Relaxed structures: Fm-3m HfO2(111) on I4/mmm Ba2ZrO4(001)

5 cells of HfO2(111) on 3 of Ba2ZrO4(001), with [1-21] along [1-10]; the film is strained by −0.4% and −4.2% in the plane and +3.0% along its normal. The learned potential PET-MAD placed the film on the substrate, for up to three pairs of terminations. DFT then relaxed up to 6 Å on each side of the interface, with the rest of the substrate held and the rest of the film rigid, and the same atoms of each slab alone.

The interface (18 Ba, 35 Hf, 106 O and 9 Zr atoms), relaxed in r2SCAN+rVV10:
168
Lattice="4.1816 4.1816 0 -8.3632 4.1816 0 0 0 53.76" pbc="T T F"
O -4.193 4.186 6.941
O -0.012 4.186 6.941
O 4.17 4.186 6.941
Ba -2.087 2.093 7.059
Ba 2.094 2.093 7.059
Ba -2.087 6.275 7.059
Zr -0.003 0.002 9.005
O -0.007 2.093 9.011
O -6.277 4.179 9.009
Zr -4.185 4.184 9.005
O -2.095 4.179 9.009
Zr -0.003 4.184 9.005
O 2.086 4.179 9.009
O -4.188 6.275 9.011
O -0.007 6.275 9.011
Ba -2.094 2.091 11.014
Ba 2.088 2.091 11.014
Ba -2.094 6.273 11.014
O -0.006 0.008 11.156
O -4.187 4.19 11.156
O -0.005 4.19 11.156
O -2.091 2.091 13.619
O 2.091 2.091 13.619
O -2.091 6.272 13.619
Ba 0 0 13.755
Ba -4.182 4.182 13.755
Ba 0 4.182 13.755
O -4.182 2.091 15.737
Zr -2.091 2.091 15.737
O 0 2.091 15.737
Zr 2.091 2.091 15.737
O -6.272 4.182 15.737
O -2.091 4.182 15.737
O 2.091 4.182 15.737
O -4.182 6.272 15.737
Zr -2.091 6.272 15.737
Ba 0 0 17.72
Ba -4.182 4.182 17.72
Ba 0 4.182 17.72
O -2.091 2.091 17.856
O 2.091 2.091 17.856
O -2.091 6.272 17.856
O -0.102 0.092 20.303
O -4.077 4.092 20.312
O -0.031 4.174 20.377
Ba -2.089 2.094 20.475
Ba -6.23 6.251 20.486
Ba -2.112 6.311 20.487
O -6.27 4.177 22.314
O -4.184 6.277 22.338
Zr 0.003 4.187 22.363
Zr -8.344 4.195 22.484
Zr -4.164 4.199 22.496
O 2.053 4.184 22.54
O -0.003 2.135 22.581
O -2.047 4.186 22.626
O 0.01 6.236 22.554
Ba -2.079 2.071 24.495
O -4.359 4.203 24.464
O -4.157 8.263 24.461
Ba -6.155 6.297 24.566
Ba -2.061 6.419 24.588
O 0.089 4.186 25.275
O -1.471 2.619 26.991
O 2.22 3.504 27.001
O -0.57 6.307 27.004
O -7.081 4.433 27.205
O -3.808 5.351 27.214
Hf 0.066 4.153 27.252
Hf -0.778 0.807 28.043
Hf -3.269 3.307 28.051
Hf -5.816 5.839 28.112
Hf -2.416 6.628 28.121
O 0.571 2.351 28.601
O -1.716 4.653 28.616
O 1.347 5.422 28.638
O -5.168 3.894 28.87
O -4.369 7.273 28.862
O -0.814 0.869 30.156
O -3.207 3.263 30.158
O -5.913 5.816 30.198
O -2.448 6.531 30.203
O 0.026 4.098 30.455
Hf 1.42 5.495 30.949
Hf 0.56 2.226 31.001
Hf -5.267 3.835 31.008
Hf -1.847 4.637 30.997
Hf -4.426 7.175 31.005
O -7.207 4.366 31.735
O -3.895 5.234 31.733
O -1.393 2.684 31.825
O 2.071 3.576 31.76
O -0.501 6.147 31.757
O 0.557 2.125 33.226
O -5.297 3.798 33.226
O -1.952 4.634 33.226
O 1.393 5.471 33.226
O -4.461 7.143 33.226
Hf -1.384 2.694 33.996
Hf 1.961 3.53 33.996
Hf -7.239 4.366 33.996
Hf -3.893 5.203 33.996
Hf -0.548 6.039 33.996
O -0.816 0.752 34.764
O -3.325 3.261 34.764
O 0.02 4.097 34.764
O -5.834 5.77 34.764
O -2.489 6.606 34.764
O -1.394 2.683 36.221
O 1.951 3.519 36.221
O -7.249 4.356 36.221
O -3.903 5.192 36.221
O -0.558 6.028 36.221
Hf -0.827 0.742 36.991
Hf -3.336 3.251 36.991
Hf 0.01 4.088 36.991
Hf -5.845 5.76 36.991
Hf -2.499 6.596 36.991
O 0.578 2.146 37.76
O -5.277 3.819 37.76
O -1.931 4.655 37.76
O 1.414 5.491 37.76
O -4.44 7.164 37.76
O -0.837 0.731 39.217
O -3.346 3.24 39.217
O -0.001 4.077 39.217
O -5.855 5.749 39.217
O -2.51 6.586 39.217
Hf 0.567 2.136 39.986
Hf -5.287 3.809 39.986
Hf -1.942 4.645 39.986
Hf 1.404 5.481 39.986
Hf -4.451 7.154 39.986
O -1.374 2.704 40.755
O 1.972 3.54 40.755
O -7.228 4.376 40.755
O -3.883 5.213 40.755
O -0.538 6.049 40.755
O 0.532 2.099 42.221
O -5.322 3.772 42.221
O -1.977 4.609 42.221
O 1.369 5.445 42.221
O -4.486 7.117 42.221
Hf -1.416 2.662 42.992
Hf 1.93 3.499 42.992
Hf -7.27 4.335 42.992
Hf -3.925 5.171 42.992
Hf -0.579 6.008 42.992
O -0.848 0.719 43.769
O -3.357 3.228 43.769
O -0.012 4.064 43.769
O -5.866 5.737 43.769
O -2.521 6.574 43.769
O -1.45 2.624 45.178
O 1.895 3.46 45.178
O -7.304 4.296 45.178
O -3.959 5.133 45.178
O -0.614 5.969 45.178
Hf -0.869 0.698 45.947
Hf -3.378 3.207 45.947
Hf -0.033 4.043 45.947
Hf -5.887 5.715 45.947
Hf -2.542 6.552 45.947
O 0.505 2.069 46.792
O -5.349 3.742 46.792
O -2.004 4.578 46.792
O 1.341 5.414 46.792
O -4.513 7.087 46.792

The strained slab of Fm-3m HfO2(111) alone (35 Hf and 70 O atoms), relaxed in r2SCAN+rVV10:
105
Lattice="4.1816 4.1816 0 -8.3632 4.1816 0 0 0 33.6" pbc="T T F"
O -1.281 2.798 6.995
O 2.064 3.634 6.996
O -7.135 4.471 6.995
O -3.791 5.308 6.996
O -0.445 6.143 6.995
Hf -0.745 0.827 7.836
Hf -3.255 3.335 7.836
Hf 0.091 4.172 7.835
Hf -5.763 5.844 7.835
Hf -2.418 6.681 7.836
O -2.673 1.407 8.606
O 0.672 2.243 8.607
O -5.182 3.915 8.607
O -1.837 4.752 8.606
O -4.345 7.261 8.607
O -0.769 0.803 10.019
O -3.277 3.312 10.019
O 0.068 4.148 10.018
O -5.786 5.821 10.018
O -2.441 6.657 10.019
Hf -2.713 1.368 10.796
Hf 0.633 2.204 10.795
Hf -5.222 3.877 10.796
Hf -1.876 4.713 10.796
Hf -4.385 7.222 10.795
O -1.313 2.767 11.569
O 2.032 3.603 11.57
O -7.168 4.44 11.569
O -3.823 5.276 11.57
O -0.477 6.112 11.57
O 0.593 2.164 13.037
O -5.262 3.837 13.037
O -1.916 4.673 13.037
O 1.429 5.51 13.037
O -4.425 7.182 13.037
Hf -1.349 2.733 13.806
Hf 1.997 3.569 13.806
Hf -7.203 4.405 13.806
Hf -3.858 5.242 13.806
Hf -0.512 6.078 13.806
O -0.781 0.791 14.575
O -3.29 3.3 14.575
O 0.056 4.137 14.575
O -5.799 5.809 14.575
O -2.453 6.646 14.575
O -1.359 2.722 16.032
O 1.986 3.558 16.032
O -7.213 4.395 16.032
O -3.868 5.231 16.032
O -0.523 6.067 16.032
Hf -0.791 0.781 16.802
Hf -3.3 3.29 16.802
Hf 0.045 4.127 16.802
Hf -5.809 5.799 16.802
Hf -2.464 6.636 16.802
O 0.613 2.185 17.57
O -5.241 3.858 17.57
O -1.896 4.694 17.57
O 1.45 5.53 17.57
O -4.405 7.203 17.57
O -0.801 0.771 19.027
O -3.31 3.28 19.027
O 0.035 4.116 19.027
O -5.819 5.788 19.027
O -2.474 6.625 19.027
Hf 0.603 2.175 19.797
Hf -5.251 3.848 19.797
Hf -1.906 4.684 19.797
Hf 1.439 5.521 19.797
Hf -4.415 7.193 19.797
O -1.338 2.743 20.566
O 2.007 3.579 20.566
O -7.192 4.415 20.566
O -3.847 5.252 20.566
O -0.502 6.088 20.566
O 0.568 2.139 22.032
O -5.286 3.811 22.032
O -1.941 4.648 22.032
O 1.404 5.484 22.032
O -4.45 7.157 22.032
Hf -1.38 2.702 22.802
Hf 1.965 3.538 22.802
Hf -7.234 4.374 22.802
Hf -3.889 5.211 22.802
Hf -0.544 6.047 22.802
O -0.812 0.758 23.579
O -3.321 3.267 23.579
O 0.024 4.104 23.579
O -5.83 5.776 23.579
O -2.485 6.613 23.579
O -1.414 2.663 24.989
O 1.931 3.499 24.989
O -7.269 4.335 24.989
O -3.923 5.172 24.989
O -0.578 6.008 24.989
Hf -0.833 0.737 25.757
Hf -3.342 3.246 25.757
Hf 0.003 4.082 25.757
Hf -5.851 5.755 25.757
Hf -2.506 6.591 25.757
O 0.541 2.108 26.602
O -5.314 3.781 26.602
O -1.968 4.617 26.602
O 1.377 5.454 26.602
O -4.477 7.126 26.602
